Relaxed structures: Fd-3m Bi2Ir2O7(111) on Fm-3m Al(111)

1 cell of Bi2Ir2O7(111) on 7 of Al(111), with [01-1] along [2-31]; the film is strained by +2.1% and +2.1% in the plane and −1.5% along its normal. The learned potential PET-MAD placed the film on the substrate, for up to three pairs of terminations. DFT then relaxed up to 6 Å on each side of the interface, with the rest of the substrate held and the rest of the film rigid, and the same atoms of each slab alone.

The interface (42 Al, 8 Bi, 8 Ir and 28 O atoms), relaxed in r2SCAN+rVV10:
86
Lattice="-1.4063 7.3076 0 -5.6254 -4.8717 0 0 0 38.4" pbc="T T F"
Al -5.627 -1.633 7.463
Al -2.814 -1.633 7.463
Al -4.221 0.803 7.463
Al -1.408 0.803 7.463
Al -5.627 3.239 7.463
Al -2.814 3.239 7.463
Al -1.408 5.675 7.463
Al -5.624 -3.252 9.782
Al -4.217 -0.816 9.782
Al -1.405 -0.816 9.782
Al -5.624 1.62 9.782
Al -2.811 1.62 9.782
Al -4.217 4.056 9.782
Al -1.405 4.056 9.782
Al -4.219 -2.436 12.078
Al -5.625 0 12.078
Al -2.813 0 12.078
Al 0 0 12.078
Al -4.219 2.436 12.078
Al -1.406 2.436 12.078
Al -2.813 4.872 12.078
Al -5.625 -1.624 14.375
Al -2.813 -1.624 14.375
Al -4.219 0.812 14.375
Al -1.406 0.812 14.375
Al -5.625 3.248 14.375
Al -2.813 3.248 14.375
Al -1.406 5.684 14.375
Al -5.638 -3.251 16.693
Al -4.218 -0.815 16.723
Al -1.413 -0.826 16.684
Al -5.619 1.619 16.684
Al -2.818 1.611 16.678
Al -4.212 4.07 16.678
Al -1.402 4.055 16.676
Al -1.435 7.259 18.936
Al -4.231 -2.412 18.974
Al -5.671 0.04 18.985
Al -2.697 0.051 19.044
Al -4.131 2.422 18.956
Al -1.437 2.501 18.987
Al -2.798 4.862 18.985
O -5.618 3.243 19.709
O -5.565 -1.55 19.969
O -2.875 -1.615 19.96
O -4.187 0.759 19.96
Ir -4.159 -0.852 21.626
Bi -1.158 1.379 22.032
Bi -1.947 5.547 21.999
Bi -4.971 2.68 22.201
O -2.825 2.734 22.586
O -4.566 -2.535 22.746
O -2.482 -0.424 22.734
O -5.345 0.365 22.763
O -1.056 1.296 24.292
O -1.915 5.575 24.295
O -5.19 2.715 24.352
Ir -4.807 -2.852 24.791
Ir -2.067 -0.452 24.79
Ir -5.529 0.711 24.805
Bi -2.64 3.144 24.792
O -2.987 -2.173 25.292
O -5.878 -1.214 25.251
O -3.556 0.808 25.273
O -4.945 -3.254 26.744
O -1.653 -0.405 26.744
O -5.783 1.031 26.747
O -2.726 3.167 27.152
Bi -6.218 -1.264 27.74
Ir -6.941 2.377 27.724
Bi -4.165 4.835 27.652
Bi -3.443 1.124 27.757
O -1.085 1.305 28.631
O -5.185 2.722 28.641
O -1.904 5.559 28.645
O -4.124 -0.916 28.767
O -3.318 1.495 30.147
O -0.943 3.533 30.188
O -3.928 4.567 30.253
Ir -1.305 1.52 30.532
Ir -4.905 2.737 30.548
Ir -1.98 5.312 30.556
Bi -4.077 -1.122 30.86
O -4.974 -3.293 30.974
O -1.612 -0.38 30.993
O -5.838 1.097 31.025

The strained slab of Fd-3m Bi2Ir2O7(111) alone (8 Bi, 8 Ir and 28 O atoms), relaxed in r2SCAN+rVV10:
44
Lattice="-1.4063 7.3076 0 -5.6254 -4.8717 0 0 0 24" pbc="T T F"
O -2.955 -2.081 6.945
O -5.729 -1.252 6.916
O -3.64 0.745 6.932
O -6.907 2.373 7.216
Bi -1.004 1.768 7.788
Bi -4.797 2.457 7.846
Ir -4.101 -0.861 7.866
Bi -2.28 5.387 7.869
O -2.675 3.17 8.635
O -4.727 -2.49 8.892
O -2.387 -0.559 8.895
O -5.237 0.48 8.89
O -1.037 1.286 10.332
O -5.202 2.707 10.328
O -1.885 5.609 10.327
Ir -4.814 -2.889 10.819
Ir -2.003 -0.452 10.821
Ir -5.528 0.762 10.819
Bi -2.666 3.115 10.762
O -2.971 -2.169 11.3
O -5.829 -1.203 11.274
O -3.546 0.795 11.26
O -4.924 -3.248 12.779
O -1.632 -0.399 12.779
O -5.762 1.038 12.782
O -2.706 3.173 13.188
Bi -4.144 4.841 13.687
Bi -6.197 -1.258 13.775
Bi -3.422 1.13 13.793
Ir -6.92 2.383 13.759
O -1.064 1.311 14.666
O -5.165 2.728 14.676
O -1.883 5.565 14.68
O -4.103 -0.91 14.802
O -3.297 1.502 16.182
O -0.922 3.539 16.223
O -3.907 4.574 16.289
Ir -1.284 1.527 16.567
Ir -4.884 2.743 16.583
Ir -1.959 5.318 16.591
Bi -4.057 -1.116 16.895
O -4.954 -3.287 17.009
O -1.591 -0.374 17.028
O -5.817 1.104 17.06

The interface (42 Al, 8 Bi, 8 Ir and 28 O atoms), relaxed in r2SCAN+rVV10:
86
Lattice="-1.4063 7.3076 0 -5.6254 -4.8717 0 0 0 38.4" pbc="T T F"
Al -5.627 -1.633 7.419
Al -2.814 -1.633 7.419
Al -4.221 0.803 7.419
Al -1.408 0.803 7.419
Al -5.627 3.239 7.419
Al -2.814 3.239 7.419
Al -1.408 5.675 7.419
Al -5.624 -3.252 9.737
Al -4.217 -0.816 9.737
Al -1.405 -0.816 9.737
Al -5.624 1.62 9.737
Al -2.811 1.62 9.737
Al -4.217 4.056 9.737
Al -1.405 4.056 9.737
Al -4.219 -2.436 12.034
Al -5.625 0 12.034
Al -2.813 0 12.034
Al 0 0 12.034
Al -4.219 2.436 12.034
Al -1.406 2.436 12.034
Al -2.813 4.872 12.034
Al -5.625 -1.624 14.33
Al -2.813 -1.624 14.33
Al -4.219 0.812 14.33
Al -1.406 0.812 14.33
Al -5.625 3.248 14.33
Al -2.813 3.248 14.33
Al -1.406 5.684 14.33
Al -5.641 -3.155 16.587
Al -1.492 -0.863 16.597
Al -5.552 1.584 16.589
Al -2.819 1.597 16.676
Al -4.26 4.066 16.689
Al -1.399 4.075 16.677
Al -4.23 -0.809 16.846
Al -5.623 -4.86 18.547
Al -1.683 2.163 19.099
Al -4.33 2.84 19.11
Al -2.413 4.79 19.113
Al -4.649 -2.311 19.324
Al -2.697 -0.424 19.329
Al -5.306 0.327 19.335
O -1.603 1.854 20.907
O -4.635 2.916 20.919
O -2.199 5.01 20.926
Ir -2.797 -2.417 21.032
Ir -3.529 1.238 21.029
Ir -0.704 3.651 21.031
Bi -5.626 -4.858 21.32
O -4.812 -2.54 21.293
O -2.415 -0.443 21.297
O -5.429 0.584 21.302
O -3.424 1.593 23.113
O -1.067 3.56 23.111
O -3.958 4.621 23.113
O -0.007 0.013 23.469
Ir -2.817 3.26 24.063
Bi -5.134 -2.751 24.258
Bi -2.079 -0.614 24.254
Bi -5.457 0.966 24.255
O -4.223 -0.798 24.875
O -1.634 1.98 25.109
O -4.521 2.877 25.108
O -2.298 4.927 25.106
O -5.053 -3.199 26.622
O -1.735 -0.314 26.616
O -5.893 1.115 26.615
Ir -1.411 1.64 27.081
Ir -4.927 2.852 27.081
Ir -2.122 5.29 27.08
Bi -4.224 -0.8 27.18
O -3.387 1.596 27.572
O -1.099 3.603 27.574
O -3.978 4.581 27.574
O -1.177 1.29 29.005
O -5.35 2.824 29.005
O -1.942 5.667 29.006
O -4.225 -0.804 29.361
Ir -0.004 0.012 30.059
Bi -3.199 1.17 30.09
Bi -0.829 3.969 30.083
Bi -4.438 4.63 30.087
O -2.82 3.255 30.756
O -5.015 -3.286 30.963
O -1.678 -0.235 30.962
O -5.99 1.126 30.959

The strained slab of Fd-3m Bi2Ir2O7(111) alone (8 Bi, 8 Ir and 28 O atoms), relaxed in r2SCAN+rVV10:
44
Lattice="-1.4063 7.3076 0 -5.6254 -4.8717 0 0 0 24" pbc="T T F"
O -1.705 1.966 7.028
O -4.518 2.944 7.027
O -2.256 4.894 7.026
Bi -0.035 0.072 7.158
Ir -3.516 1.306 7.468
Ir -0.789 3.66 7.466
Ir -4.17 4.83 7.463
O -4.822 -2.508 7.814
O -2.457 -0.446 7.82
O -5.419 0.571 7.836
O -0.017 0.024 9.243
O -3.419 1.558 9.365
O -1.052 3.607 9.365
O -4.006 4.633 9.364
Bi -5.642 0.846 10.239
Bi -4.947 -2.835 10.263
Bi -2.108 -0.397 10.251
Ir -2.826 3.265 10.263
O -4.234 -0.787 10.838
O -1.651 1.946 11.222
O -4.558 2.915 11.22
O -2.271 4.939 11.222
O -5.061 -3.196 12.714
O -1.743 -0.311 12.709
O -5.902 1.117 12.708
Ir -1.42 1.643 13.173
Ir -4.936 2.854 13.174
Ir -2.13 5.293 13.172
Bi -4.232 -0.797 13.273
O -3.396 1.598 13.665
O -1.108 3.605 13.666
O -3.986 4.583 13.667
O -1.186 1.293 15.098
O -5.358 2.827 15.098
O -1.95 5.67 15.099
O -4.233 -0.802 15.453
Ir -0.012 0.014 16.152
Bi -3.208 1.173 16.183
Bi -0.837 3.972 16.175
Bi -4.446 4.633 16.18
O -2.828 3.258 16.849
O -5.024 -3.283 17.056
O -1.686 -0.233 17.055
O -5.998 1.128 17.052
